Relaxed structures from a DFT study of interstitial H near the interface of amorphous Al2O3 on amorphous InGa3Zn2O8

They can include metastable forms and reference structures, such as a clean host or a free molecule. Learned potentials proposed many of the starting structures, and made any amorphous part.

A periodic cell (Al52Ga30HIn10O158Zn20, charge +1), relaxed in r2SCAN:
271
Lattice="11 0 0 0 11 0 0 0 25.3497" pbc="T T T"
Ga 8.355 3.902 0.23
O 7.862 9.377 0.226
O 0.275 9.903 0.288
In 2.509 3.901 0.432
Zn 7.552 0.326 0.715
Zn 3.598 0.676 0.681
O 5.604 7.193 0.733
Ga 9.579 9.089 0.929
Ga 5.537 5.232 0.956
Ga 3.429 7.337 1.003
O 5.788 3.191 1.208
O 3.679 5.466 1.163
O 8.938 5.461 1.158
In 10.971 6.188 1.246
O 1.507 7.722 1.198
O 8.969 2.819 1.616
O 2.982 2.289 1.675
Zn 10.915 2.869 1.693
O 3.283 10.107 1.732
O 0.356 0.989 1.764
Zn 1.435 9.695 1.903
O 8.973 10.552 2.143
O 6.262 0.348 2.185
O 0.771 4.465 2.326
O 9.856 7.794 2.33
Ga 6.028 2.092 2.618
O 6.002 5.504 2.797
Zn 8.291 6.408 2.76
O 3.92 7.821 2.779
O 7.248 7.997 3.114
Ga 10.283 0.378 3.152
Zn 8.67 3.687 3.267
Ga 5.611 7.282 3.32
Ga 2.806 2.007 3.453
Ga 3.843 9.867 3.451
In 7.277 10.012 3.475
O 0.365 9.828 3.6
O 4.633 2.541 3.86
O 7.264 2.456 3.948
Zn 4.755 4.574 3.886
O 0.938 6.718 3.883
Ga 10.696 8.07 3.965
O 2.854 0.345 4.14
Ga 1.251 4.815 4.075
O 10.002 1.85 4.281
O 8.721 5.246 4.303
Zn 2.786 7.136 4.314
O 5.407 9.779 4.408
O 1.738 2.945 4.578
O 3.097 5.208 4.678
O 8.639 10.68 4.946
O 2.936 8.91 5.041
Zn 1.583 10.338 5.119
Ga 8.307 1.528 5.208
O 5.146 7.223 5.154
Ga 5.484 2.458 5.55
O 5.896 4.266 5.614
O 10.048 8.01 5.657
Zn 10.71 2.902 5.84
O 0.518 4.698 5.83
Ga 4.604 8.851 5.967
O 6.65 1.163 6.123
In 7.811 4.994 6.198
Zn 4.801 5.852 6.393
O 8.757 2.872 6.501
In 2.442 3.863 6.514
Zn 10.745 6.324 6.594
O 4.041 2.429 6.728
In 9.123 9.582 6.703
O 0.553 10.301 6.699
O 4.53 10.442 7.002
O 7.092 9.167 7.223
O 0.953 2.447 7.433
Ga 6.31 10.814 7.366
O 9.182 5.744 7.492
O 1.324 7.043 7.501
O 6.314 6.002 7.641
Zn 1.55 0.594 7.71
O 3.646 5.081 7.744
O 4.212 8.039 7.781
Ga 0.849 8.743 7.766
O 8.839 0.266 8.098
Ga 4.44 1.909 8.437
In 8.025 2.232 8.471
O 10.116 8.867 8.495
O 6.12 1.156 8.7
Zn 2.892 6.703 8.69
Ga 3.859 9.769 8.676
In 6.18 7.816 8.76
O 3.134 0.738 8.889
Ga 5.431 4.827 8.919
O 2.027 9.517 8.901
O 7.111 3.997 9.118
Ga 0.352 2.727 9.186
Zn 8.752 5.153 9.252
O 9.643 3.238 9.543
O 5.473 9.676 9.649
O 4.498 3.282 9.658
O 0.218 0.891 9.756
O 1.586 3.953 9.816
Ga 9.572 10.936 9.798
Ga 9.507 7.909 9.93
O 4.859 6.293 9.95
O 7.785 7.302 9.971
Zn 1.877 0.029 10.333
O 10.062 6.236 10.412
Zn 6.3 0.219 10.533
O 8.197 1.013 10.597
O 2.177 6.906 10.658
Ga 3.059 3.33 10.784
O 9.771 9.479 11.009
In 0.757 5.401 11.189
O 2.975 9.813 11.308
O 2.438 1.742 11.501
In 9.174 2.613 11.646
Zn 7.809 6.335 11.729
Ga 4.356 6.409 11.726
Ga 2.174 8.314 11.9
O 5.305 1.013 12.02
O 3.538 4.654 12.012
O 10.992 3.561 12.096
O 8.108 4.445 12.135
O 6.03 6.907 12.402
Zn 3.641 0.183 12.491
H 5.938 4.009 12.519
Ga 1.057 1.552 12.776
O 10.266 1.102 12.856
Ga 9.833 9.103 12.859
O 3.467 7.497 12.991
O 8.468 7.841 12.977
O 0.612 8.338 12.989
O 0.757 5.663 13.301
Ga 6.218 1.751 13.374
O 5.831 3.657 13.419
O 1.946 0.057 13.495
Ga 6.705 8.268 13.515
O 7.994 2.196 13.668
Zn 3.799 4.071 13.778
O 6.577 10.082 13.78
Al 0.24 4.087 13.862
Al 7.988 4.09 13.852
O 1.48 2.809 14.012
Al 0.737 7.089 14.283
O 9.719 10.019 14.454
Ga 9.491 0.929 14.617
O 9.618 4.056 14.589
O 7.502 5.566 14.76
Al 3.755 7.518 14.814
O 4.19 5.694 14.98
O 5.551 1.403 15.097
O 5.775 7.613 15.073
O 3.413 9.321 15.095
Al 2.043 10.484 15.136
O 2.109 6.86 15.316
O 10.349 7.289 15.316
Al 6.505 10.856 15.34
O 3.319 3.441 15.569
Al 5.873 5.79 15.584
Al 8.785 6.504 15.707
Al 1.541 2.52 15.822
O 0.873 4.314 15.832
O 8.099 0.397 15.914
O 10.611 1.933 15.858
Al 2.545 5.183 15.896
O 2.36 0.962 16.042
Al 9.984 8.996 15.97
O 0.719 9.668 16.034
O 8.284 8.215 16.08
Al 4.823 2.692 16.189
Al 9.893 3.591 16.389
O 5.893 4.101 16.376
O 5.778 9.806 16.515
Al 6.615 8.204 16.738
Al 4.112 9.365 16.745
O 8.185 2.887 16.937
O 9.056 5.199 16.903
O 4.125 7.649 17.022
O 6.729 6.353 17.144
Al 7.387 4.438 17.331
Al 8.057 1.233 17.489
O 2.663 5.317 17.633
O 4.407 1.95 17.679
O 2.965 10.206 17.656
O 1.647 2.592 17.767
Al 1.214 9.638 17.769
Al 2.773 1.032 17.93
O 10.27 9.134 18.083
O 10.424 3.488 18.19
Al 2.952 6.996 18.17
O 1.486 7.972 18.234
O 6.629 0.621 18.323
Al 1.3 4.349 18.389
O 9.466 0.837 18.477
Al 0.026 1.823 18.541
O 6.926 8.527 18.459
O 0.997 0.235 18.573
O 0.217 5.741 18.586
Al 7.338 6.829 18.932
Al 9.557 5.072 18.959
Al 10.845 7.446 18.958
O 7.603 4.788 19.058
O 9.086 6.877 19.07
Al 5.234 1.558 19.232
Al 9.553 10.264 19.34
Al 6.47 10.058 19.389
O 4.81 9.356 19.642
O 3.489 0.945 19.679
O 3.549 6.807 19.795
O 6.066 2.913 20.137
O 1.98 4.256 20.095
O 6.046 6.437 20.084
O 0.575 1.917 20.247
O 8.06 10.086 20.215
Al 1.087 0.166 20.479
Al 6.229 4.7 20.536
O 5.813 0.461 20.622
Al 5.001 7.837 20.641
O 2.193 9.749 20.586
O 9.876 4.712 20.677
O 0.278 7.505 20.678
Al 3.873 10.47 20.684
Al 3.035 5.508 20.85
O 10.539 10.338 20.765
Al 1.396 3.038 21.27
O 4.462 4.603 21.397
Al 6.669 1.811 21.498
Al 1.818 8.164 21.542
Al 0.131 5.84 21.551
O 6.353 8.594 21.591
O 1.888 6.264 21.947
O 3.685 8.218 21.888
Al 7.706 9.583 21.888
O 8.347 2.354 21.975
O 7.274 4.888 22.032
Al 8.961 4.22 22.151
O 1.102 0.419 22.272
O 2.775 2.456 22.268
O 0.492 3.991 22.407
O 4.008 10.938 22.486
Al 10.718 10.191 22.593
Al 4.219 3.398 22.677
O 9.191 9.067 22.718
O 7.195 0.116 22.843
O 9.857 6.042 22.773
O 5.71 2.462 22.85
O 0.908 8.844 23.041
Al 2.574 0.827 23.054
Al 6.652 5.775 23.447
O 5.077 6.396 23.426
Al 8.539 1.377 23.472
Al 4.287 7.917 23.492
Al 5.466 10.812 23.532
Al 9.319 7.483 23.555
O 10.036 0.486 23.879
O 9.319 3.767 23.949
O 7.651 7.12 24.047
Al 0.084 3.975 24.085
O 5.462 9.148 24.144
O 4.105 3.496 24.435
O 2.956 8.023 24.644
O 2.154 0.554 24.706
Al 5.76 2.603 24.775
O 6.689 4.585 24.828
Al 1.127 8.397 24.787
O 5.174 0.87 24.909
O 7.584 1.921 24.874
O 0.967 5.177 25.005
O 10.338 7.71 24.994
O 0.56 2.603 25.093
Al 6.649 8.202 25.076
Al 0.447 0.757 25.241

A periodic cell (Al52Ga30HIn10O158Zn20, charge -1), relaxed in r2SCAN:
271
Lattice="11 0 0 0 11 0 0 0 25.3497" pbc="T T T"
Ga 8.345 3.9 0.225
O 7.841 9.358 0.206
O 0.271 9.872 0.25
In 2.49 3.881 0.436
Zn 7.531 0.315 0.713
Zn 3.59 0.659 0.688
O 5.574 7.168 0.689
Ga 9.562 9.063 0.906
Ga 5.525 5.227 0.977
Ga 3.433 7.319 1.009
O 3.665 5.444 1.15
O 5.766 3.182 1.205
O 8.91 5.452 1.174
O 1.496 7.696 1.187
In 10.949 6.171 1.258
O 8.95 2.809 1.6
O 0.347 0.955 1.702
O 2.975 2.27 1.684
Zn 10.892 2.83 1.672
O 3.291 10.059 1.703
Zn 1.436 9.667 1.868
O 8.952 10.523 2.11
O 6.251 0.342 2.195
O 0.751 4.423 2.299
O 9.823 7.781 2.311
Ga 6.008 2.092 2.626
O 5.989 5.516 2.808
Zn 8.26 6.361 2.819
O 3.916 7.783 2.792
Ga 10.285 0.336 3.091
O 7.225 7.966 3.133
Zn 8.682 3.675 3.268
Ga 5.59 7.275 3.435
Ga 3.818 9.809 3.44
Ga 2.817 1.996 3.471
In 7.256 9.984 3.472
O 0.367 9.81 3.555
O 0.902 6.705 3.835
O 4.63 2.545 3.878
O 7.258 2.46 3.931
Zn 4.752 4.6 3.928
Ga 10.675 8.068 3.938
Ga 1.214 4.795 4.045
O 2.848 0.31 4.099
O 10.006 1.81 4.171
O 8.686 5.198 4.348
Zn 2.76 7.09 4.346
O 5.385 9.68 4.393
O 1.691 2.885 4.584
O 3.034 5.161 4.57
O 8.623 10.648 4.923
O 2.893 8.888 5.014
Ga 8.327 1.495 5.138
Zn 1.565 10.341 5.108
O 5.06 7.153 5.234
Ga 5.495 2.499 5.574
O 5.891 4.312 5.619
O 10.004 8.013 5.611
Zn 10.778 2.817 5.766
O 0.466 4.685 5.775
Ga 4.53 8.821 6.001
O 6.664 1.18 6.095
In 7.819 4.858 6.322
O 8.885 2.766 6.411
In 2.395 3.861 6.493
Zn 10.765 6.347 6.544
Zn 4.83 5.804 6.588
O 4.053 2.466 6.73
In 9.088 9.55 6.706
O 0.515 10.32 6.659
O 4.454 10.494 6.934
O 7.041 9.226 7.222
Ga 6.219 10.85 7.319
O 0.958 2.432 7.446
O 9.191 5.837 7.462
O 1.318 7.107 7.457
Zn 1.557 0.58 7.745
O 3.419 5.148 7.657
O 6.28 6.106 7.834
O 4.146 8.134 7.793
Ga 0.835 8.784 7.767
O 8.973 0.208 8.106
In 8.132 2.09 8.372
O 7.246 3.912 8.39
Ga 4.502 2.057 8.459
O 10.106 8.84 8.489
O 6.138 1.174 8.68
Zn 2.874 6.699 8.723
Ga 3.823 9.882 8.655
In 6.104 7.929 8.842
O 1.977 9.725 8.822
O 3.197 0.867 8.928
Zn 8.896 5.009 9.135
Ga 0.404 2.739 9.218
Ga 5.823 4.936 9.289
O 9.658 3.195 9.522
O 4.604 3.431 9.669
O 5.401 9.779 9.652
O 0.259 0.93 9.816
O 1.62 3.997 9.818
Ga 9.653 10.905 9.83
O 4.624 6.465 9.946
Ga 9.461 7.925 9.934
O 7.696 7.64 10.12
Zn 1.955 0.158 10.386
O 9.903 6.198 10.39
Zn 6.311 0.262 10.537
O 8.233 0.97 10.568
H 6.713 5.049 10.606
O 1.872 7.049 10.584
Ga 3.134 3.443 10.79
O 9.901 9.466 11.027
In 0.675 5.439 11.146
O 2.956 9.839 11.313
O 2.519 1.852 11.551
Zn 7.808 6.257 11.643
In 9.164 2.544 11.671
Ga 4.454 6.433 11.766
Ga 2.148 8.33 11.892
O 0.025 3.514 11.979
O 5.352 1.03 12.053
O 3.542 4.741 12.05
O 8.34 4.429 12.21
Zn 3.702 0.185 12.5
O 6.094 6.885 12.452
Ga 1.116 1.625 12.798
O 10.337 1.102 12.863
Ga 9.867 9.092 12.874
O 3.475 7.512 12.957
O 8.545 7.8 12.997
O 0.653 8.371 13.075
O 0.569 5.672 13.281
Ga 6.209 1.856 13.411
O 2.007 0.128 13.501
Ga 6.795 8.23 13.538
O 8.051 2.088 13.655
O 6.022 3.671 13.661
Al 0.054 4.066 13.688
Zn 4.146 4.153 13.749
O 6.609 10.028 13.779
Al 7.859 4.074 13.859
O 1.295 2.889 14.098
Al 0.715 7.063 14.3
O 9.725 10.026 14.459
Ga 9.477 0.939 14.607
O 9.575 4.01 14.639
O 7.531 5.593 14.812
Al 3.764 7.51 14.787
O 4.24 5.717 15.004
O 5.544 1.356 15.119
O 5.798 7.622 15.092
O 3.392 9.309 15.084
Al 2.036 10.495 15.122
O 2.125 6.784 15.26
Al 6.518 10.841 15.312
O 10.373 7.285 15.388
O 3.338 3.436 15.495
Al 5.908 5.799 15.62
Al 8.802 6.5 15.746
O 8.102 0.365 15.934
O 10.584 1.895 15.931
Al 1.49 2.52 15.858
Al 2.604 5.131 15.886
O 2.341 0.966 16.042
Al 9.984 9.007 15.974
O 0.723 9.676 16.037
O 8.295 8.221 16.096
Al 4.835 2.697 16.161
O 0.911 4.289 16.16
Al 9.884 3.566 16.417
O 5.864 4.128 16.474
O 5.78 9.816 16.514
Al 6.62 8.219 16.738
Al 4.113 9.375 16.719
O 9.052 5.184 16.948
O 8.162 2.872 16.961
O 4.133 7.669 17.025
O 6.743 6.377 17.181
Al 7.381 4.423 17.364
Al 8.056 1.213 17.489
O 2.742 5.324 17.631
O 4.405 1.953 17.662
O 2.974 10.21 17.652
O 1.645 2.53 17.818
Al 1.224 9.633 17.765
Al 2.781 1.033 17.922
O 10.269 9.119 18.088
O 10.395 3.461 18.228
Al 1.269 4.357 18.215
Al 2.971 6.998 18.16
O 1.497 7.967 18.224
O 6.626 0.618 18.336
O 9.452 0.817 18.502
O 6.934 8.547 18.464
O 0.981 0.199 18.6
Al 0.022 1.804 18.555
O 0.209 5.746 18.562
Al 7.338 6.843 18.933
Al 10.847 7.44 18.941
Al 9.561 5.064 18.951
O 7.595 4.786 19.087
O 9.084 6.876 19.09
Al 5.232 1.559 19.213
Al 9.548 10.242 19.345
Al 6.47 10.068 19.387
O 3.502 0.938 19.672
O 4.822 9.355 19.667
O 3.545 6.825 19.8
O 1.943 4.261 20.031
O 6.058 2.914 20.127
O 6.045 6.446 20.089
O 8.054 10.073 20.232
O 0.55 1.881 20.274
Al 1.07 0.139 20.487
Al 6.23 4.704 20.517
O 5.816 0.468 20.63
O 2.197 9.739 20.589
O 9.87 4.703 20.673
O 0.286 7.493 20.663
Al 4.995 7.832 20.657
Al 3.871 10.472 20.682
Al 3.014 5.484 20.792
O 10.529 10.302 20.777
Al 1.386 3.053 21.217
O 4.443 4.589 21.366
Al 6.654 1.828 21.485
Al 0.134 5.825 21.526
Al 1.825 8.141 21.528
O 6.345 8.572 21.628
O 1.893 6.241 21.924
O 3.677 8.217 21.899
Al 7.696 9.567 21.897
O 8.333 2.341 21.979
O 7.266 4.874 22.028
Al 8.956 4.218 22.144
O 2.756 2.449 22.235
O 1.097 0.372 22.288
O 0.495 3.984 22.391
O 4.005 10.941 22.483
Al 10.712 10.154 22.595
Al 4.197 3.395 22.657
O 9.18 9.044 22.725
O 5.695 2.465 22.843
O 9.859 6.032 22.754
O 7.188 0.088 22.863
Al 2.566 0.829 23.041
O 0.897 8.798 23.032
Al 6.636 5.752 23.443
O 5.063 6.371 23.394
Al 8.516 1.346 23.465
Al 9.308 7.458 23.547
Al 4.276 7.892 23.494
Al 5.455 10.795 23.533
O 10.021 0.466 23.869
O 9.313 3.779 23.944
O 7.64 7.093 24.044
Al 0.081 3.97 24.067
O 5.439 9.134 24.149
O 4.076 3.473 24.419
O 2.946 7.989 24.642
O 2.161 0.552 24.697
Al 5.743 2.6 24.768
O 6.67 4.566 24.825
Al 1.119 8.353 24.776
O 5.168 0.861 24.908
O 7.571 1.91 24.865
O 0.95 5.169 25.003
O 10.322 7.678 24.987
O 0.556 2.59 25.063
Al 6.633 8.181 25.063
Al 0.443 0.736 25.204

A periodic cell (Al52Ga30HIn10O158Zn20, net moment 1 μB), relaxed in r2SCAN:
271
Lattice="11 0 0 0 11 0 0 0 25.3497" pbc="T T T"
Ga 8.359 3.917 0.216
O 7.867 9.377 0.211
O 0.284 9.901 0.275
In 2.501 3.898 0.436
Zn 7.578 0.331 0.715
Zn 3.591 0.68 0.682
O 5.585 7.191 0.679
Ga 5.533 5.23 0.945
Ga 9.584 9.088 0.926
Ga 3.446 7.344 0.983
O 3.677 5.467 1.145
O 8.95 5.477 1.132
O 5.775 3.192 1.19
O 1.521 7.726 1.186
In 10.992 6.188 1.264
O 8.975 2.832 1.589
O 2.983 2.288 1.677
Zn 10.921 2.855 1.703
O 3.292 10.096 1.715
O 0.359 0.975 1.759
Zn 1.438 9.705 1.905
O 8.992 10.556 2.124
O 6.277 0.349 2.175
O 0.792 4.449 2.324
O 9.877 7.804 2.333
Ga 6.045 2.096 2.602
Zn 8.308 6.424 2.742
O 6.017 5.514 2.771
O 3.944 7.818 2.76
O 7.252 8.017 3.048
Ga 10.296 0.365 3.171
Zn 8.702 3.705 3.251
Ga 5.631 7.287 3.318
Ga 3.86 9.862 3.435
Ga 2.828 2.005 3.461
In 7.301 10.022 3.477
O 0.397 9.831 3.62
O 0.952 6.708 3.844
O 4.657 2.541 3.851
O 7.3 2.47 3.905
Zn 4.782 4.576 3.877
Ga 10.721 8.068 3.974
O 2.872 0.334 4.128
Ga 1.276 4.806 4.08
O 10.043 1.885 4.251
O 8.749 5.272 4.276
Zn 2.8 7.126 4.275
O 5.426 9.766 4.392
O 1.768 2.945 4.59
O 3.123 5.214 4.655
O 8.717 10.698 4.904
O 2.96 8.892 5.016
O 5.197 7.216 5.148
Ga 8.349 1.551 5.166
Zn 1.628 10.336 5.162
Ga 5.514 2.468 5.543
O 5.942 4.27 5.584
O 10.094 8.015 5.671
O 0.558 4.719 5.84
Zn 10.746 2.909 5.865
O 6.684 1.146 6.048
Ga 4.613 8.833 5.951
In 7.865 5.015 6.189
Zn 4.854 5.83 6.377
O 8.78 2.897 6.457
In 2.469 3.848 6.534
Zn 10.815 6.352 6.642
O 4.088 2.42 6.735
In 9.231 9.628 6.707
O 0.686 10.265 6.791
O 4.559 10.43 6.983
O 7.191 9.206 7.239
Ga 6.337 10.817 7.293
O 0.986 2.458 7.456
O 9.235 5.753 7.497
O 6.369 6.005 7.623
O 1.369 7.052 7.612
O 3.711 5.057 7.729
O 4.262 8.043 7.756
Zn 1.539 0.608 7.868
Ga 0.946 8.76 7.93
O 9.031 0.332 8.056
Ga 4.502 1.919 8.446
In 8.101 2.229 8.431
O 10.173 8.931 8.561
O 6.19 1.145 8.654
Zn 3.001 6.68 8.688
In 6.247 7.819 8.731
Ga 3.919 9.764 8.677
O 3.234 0.711 8.927
Ga 5.505 4.822 8.925
O 7.176 3.991 9.102
O 2.128 9.467 9.12
Ga 0.416 2.738 9.236
Zn 8.839 5.132 9.257
O 9.686 3.21 9.524
O 4.562 3.276 9.689
O 5.522 9.651 9.663
O 0.404 0.872 9.784
O 1.656 4.004 9.783
Ga 9.727 10.917 9.766
O 4.873 6.296 9.911
O 7.819 7.295 9.986
Ga 9.533 7.92 9.959
Zn 6.439 0.168 10.447
O 10.158 6.26 10.35
Zn 2.186 0.111 10.536
O 8.274 0.942 10.565
Ga 3.099 3.412 10.791
O 2.326 6.908 10.762
O 9.826 9.476 11.04
In 0.817 5.432 11.179
O 3.188 9.79 11.518
O 2.614 1.823 11.598
In 9.174 2.58 11.627
Zn 7.733 6.296 11.702
Ga 4.277 6.442 11.684
H 4.437 1.38 11.783
O 0.003 3.568 11.946
O 5.326 1.02 12.018
O 3.505 4.713 12.047
Ga 2.184 8.347 11.957
O 8.226 4.479 12.127
O 5.971 6.895 12.364
O 10.37 1.129 12.863
Ga 1.22 1.474 12.853
Ga 9.824 9.101 12.865
O 8.387 7.91 12.973
O 0.601 8.307 13.011
O 3.501 7.561 13.089
Zn 4.075 10.21 13.176
O 0.673 5.618 13.318
Ga 6.161 1.945 13.41
Ga 6.623 8.193 13.506
O 8.004 2.101 13.571
O 2.016 10.973 13.552
O 5.975 3.733 13.652
Al 0.077 4.019 13.669
O 6.093 10.006 13.742
Al 7.843 4.113 13.805
Zn 4.077 4.188 13.766
O 1.305 2.824 14.072
Al 0.704 7.04 14.291
O 9.686 10.03 14.451
Ga 9.473 0.961 14.567
O 9.55 4 14.571
O 7.503 5.617 14.774
Al 3.74 7.487 14.919
O 5.452 1.382 15.077
O 4.2 5.705 15.061
O 5.775 7.609 15.114
O 3.439 9.371 15.097
Al 1.993 10.497 15.21
O 2.076 6.811 15.321
O 10.323 7.283 15.321
Al 6.393 10.863 15.3
O 3.285 3.446 15.509
Al 5.89 5.774 15.626
Al 8.767 6.499 15.737
O 8.002 0.379 15.838
Al 1.458 2.526 15.85
O 10.549 1.895 15.904
Al 2.53 5.127 15.896
Al 9.963 8.994 15.955
O 2.307 0.985 16.063
O 0.843 4.281 16.096
O 8.284 8.23 16.099
O 0.686 9.646 16.062
Al 4.775 2.716 16.176
Al 9.869 3.576 16.384
O 5.851 4.113 16.473
O 5.767 9.804 16.529
Al 6.631 8.215 16.753
Al 4.109 9.385 16.801
O 8.146 2.853 16.927
O 9.022 5.175 16.913
O 4.044 7.664 16.98
O 6.726 6.374 17.172
Al 8.017 1.19 17.444
Al 7.373 4.392 17.365
O 2.684 5.305 17.634
O 2.904 10.213 17.633
O 4.373 1.94 17.663
O 1.605 2.549 17.816
Al 1.163 9.622 17.806
Al 2.732 1.044 17.941
O 10.25 9.114 18.113
O 10.358 3.465 18.218
Al 2.913 6.977 18.159
O 1.46 7.958 18.248
O 6.601 0.601 18.321
Al 1.239 4.346 18.269
O 9.425 0.806 18.448
O 6.912 8.529 18.478
O 0.947 0.214 18.601
Al 10.978 1.812 18.558
O 0.179 5.74 18.564
Al 7.317 6.822 18.942
Al 9.539 5.052 18.969
Al 10.812 7.431 18.968
O 7.584 4.77 19.08
O 9.059 6.861 19.09
Al 5.211 1.544 19.213
Al 9.536 10.261 19.346
Al 6.447 10.047 19.421
O 4.764 9.352 19.594
O 3.466 0.931 19.671
O 3.535 6.809 19.777
O 1.93 4.263 20.046
O 6.045 2.892 20.127
O 6.023 6.427 20.086
O 8.047 10.108 20.223
O 0.524 1.901 20.272
Al 1.054 0.158 20.493
Al 6.206 4.684 20.528
O 5.78 0.444 20.617
Al 4.97 7.832 20.612
O 2.162 9.74 20.576
O 9.865 4.702 20.687
O 0.256 7.489 20.683
Al 3.845 10.455 20.678
Al 3.007 5.488 20.803
O 10.511 10.328 20.781
Al 1.377 3.051 21.234
O 4.433 4.583 21.363
Al 6.65 1.794 21.487
Al 1.8 8.153 21.535
O 6.33 8.631 21.519
Al 0.129 5.821 21.557
O 1.893 6.262 21.927
O 3.674 8.241 21.867
Al 7.694 9.586 21.886
O 8.328 2.347 21.961
O 7.256 4.878 22.023
Al 8.937 4.207 22.142
O 2.753 2.45 22.239
O 1.088 0.395 22.284
O 0.51 4.004 22.403
O 3.988 10.938 22.478
Al 10.7 10.18 22.604
Al 4.196 3.391 22.657
O 9.171 9.059 22.722
O 7.178 0.121 22.829
O 5.69 2.456 22.835
O 9.855 6.033 22.782
Al 2.558 0.833 23.047
O 0.89 8.825 23.036
Al 6.639 5.775 23.432
O 5.067 6.397 23.363
Al 8.53 1.384 23.465
Al 4.281 7.918 23.467
Al 5.449 10.818 23.52
Al 9.318 7.476 23.559
O 10.018 0.481 23.88
O 9.315 3.746 23.928
O 7.638 7.123 24.025
Al 0.081 3.975 24.078
O 5.469 9.146 24.107
O 4.089 3.494 24.417
O 2.957 8.024 24.622
O 2.152 0.565 24.702
Al 5.746 2.598 24.762
O 6.687 4.591 24.813
Al 1.127 8.393 24.784
O 5.157 0.87 24.897
O 7.568 1.92 24.861
O 0.96 5.176 25.003
O 10.336 7.709 24.996
O 0.553 2.602 25.086
Al 6.649 8.21 25.06
Al 0.444 0.757 25.241
